Relaxed crystal structures

HfZr2C3 (Immm), relaxed in r2SCAN:
{"group": "Immm", "cell": {"a": 3.314, "b": 9.944, "c": 4.687}, "sites": [["Hf", "2a", 0, 0, 0], ["Zr", "4g", 0, 0.3333, 0], ["C", "2c", 0.5, 0.5, 0], ["C", "4h", 0, 0.3353, 0.5]]}

MgZr3C2N2 (I4/mmm), relaxed in r2SCAN:
{"group": "I4/mmm", "cell": {"a": 4.609, "c": 9.27}, "sites": [["Mg", "2a", 0, 0, 0], ["Zr", "2b", 0, 0, 0.5], ["Zr", "4d", 0, 0.5, 0.25], ["N", "4c", 0, 0.5, 0], ["C", "4e", 0, 0, 0.2569]]}

Zr2TiC3 (C2/m), relaxed in r2SCAN:
{"group": "C2/m", "cell": {"a": 5.631, "b": 9.757, "c": 5.622, "beta": 109.5}, "sites": [["Ti", "4g", 0, 0.1668, 0], ["Zr", "2b", 0, 0.5, 0], ["Zr", "2c", 0, 0, 0.5], ["Zr", "4h", 0, 0.667, 0.5], ["C", "4i", 0.239, 0, 0.2394], ["C", "8j", 0.2505, 0.3296, 0.2404]]}

Zr3B2N2 (R-3m), relaxed in r2SCAN:
{"group": "R-3m", "cell": {"a": 3.206, "c": 26.713}, "sites": [["Zr", "3a", 0, 0, 0], ["Zr", "6c", 0, 0, 0.4348], ["N", "6c", 0, 0, 0.2859], ["B", "6c", 0, 0, 0.1661]]}

MgZr3C2N2 (P-4m2), relaxed in r2SCAN:
{"group": "P-4m2", "cell": {"a": 4.608, "c": 13.903}, "sites": [["Mg", "1a", 0, 0, 0], ["Mg", "2g", 0, 0.5, 0.1594], ["Zr", "1b", 0.5, 0.5, 0], ["Zr", "2g", 0, 0.5, 0.8401], ["Zr", "2e", 0, 0, 0.3251], ["Zr", "2f", 0.5, 0.5, 0.3278], ["Zr", "2g", 0, 0.5, 0.4982], ["N", "2g", 0, 0.5, 0.9971], ["N", "2e", 0, 0, 0.1634], ["N", "2f", 0.5, 0.5, 0.1585], ["C", "2g", 0, 0.5, 0.3325], ["C", "2g", 0, 0.5, 0.6762], ["C", "1d", 0, 0, 0.5], ["C", "1c", 0.5, 0.5, 0.5]]}

SrZr4C3N2 (R-3m), relaxed in r2SCAN:
{"group": "R-3m", "cell": {"a": 3.343, "c": 42.343}, "sites": [["Sr", "3a", 0, 0, 0], ["Zr", "6c", 0, 0, 0.4032], ["Zr", "6c", 0, 0, 0.1988], ["C", "6c", 0, 0, 0.1024], ["C", "3b", 0, 0, 0.5], ["N", "6c", 0, 0, 0.2915]]}

SrZr2CN2 (P-3m1), relaxed in r2SCAN:
{"group": "P-3m1", "cell": {"a": 3.356, "c": 8.661}, "sites": [["Sr", "1a", 0, 0, 0], ["N", "2d", "1/3", "2/3", 0.2051], ["Zr", "2d", "1/3", "2/3", 0.659], ["C", "1b", 0, 0, 0.5]]}

SrZrN2 (R-3m), no spin, relaxed in r2SCAN:
{"group": "R-3m", "cell": {"a": 3.373, "c": 17.758}, "sites": [["Sr", "3a", 0, 0, 0], ["Zr", "3b", 0, 0, 0.5], ["N", "6c", 0, 0, 0.2335]]}

SrZr2CN2 (P-3m1), relaxed in r2SCAN:
{"group": "P-3m1", "cell": {"a": 3.354, "c": 17.316}, "sites": [["Sr", "2d", "1/3", "2/3", 0.829], ["Zr", "1a", 0, 0, 0], ["Zr", "2d", "1/3", "2/3", 0.3417], ["Zr", "1b", 0, 0, 0.5], ["C", "2d", "1/3", "2/3", 0.5785], ["N", "2d", "1/3", "2/3", 0.0688], ["N", "2c", 0, 0, 0.2738]]}

SrZr2CN2 (P-3m1), relaxed in r2SCAN:
{"group": "P-3m1", "cell": {"a": 3.356, "c": 25.944}, "sites": [["Sr", "1a", 0, 0, 0], ["Sr", "2d", "1/3", "2/3", 0.2284], ["Zr", "2d", "1/3", "2/3", 0.8857], ["Zr", "2c", 0, 0, 0.3423], ["Zr", "2d", "1/3", "2/3", 0.5524], ["C", "2d", "1/3", "2/3", 0.3955], ["C", "1b", 0, 0, 0.5], ["N", "2d", "1/3", "2/3", 0.0685], ["N", "2c", 0, 0, 0.1602], ["N", "2d", "1/3", "2/3", 0.703]]}

SrZr2CN2 (R-3m), relaxed in r2SCAN:
{"group": "R-3m", "cell": {"a": 3.346, "c": 51.994}, "sites": [["Sr", "6c", 0, 0, 0.2763], ["Zr", "3a", 0, 0, 0], ["Zr", "6c", 0, 0, 0.1139], ["Zr", "3b", 0, 0, 0.5], ["C", "6c", 0, 0, 0.1928], ["N", "6c", 0, 0, 0.3562], ["N", "6c", 0, 0, 0.4246]]}
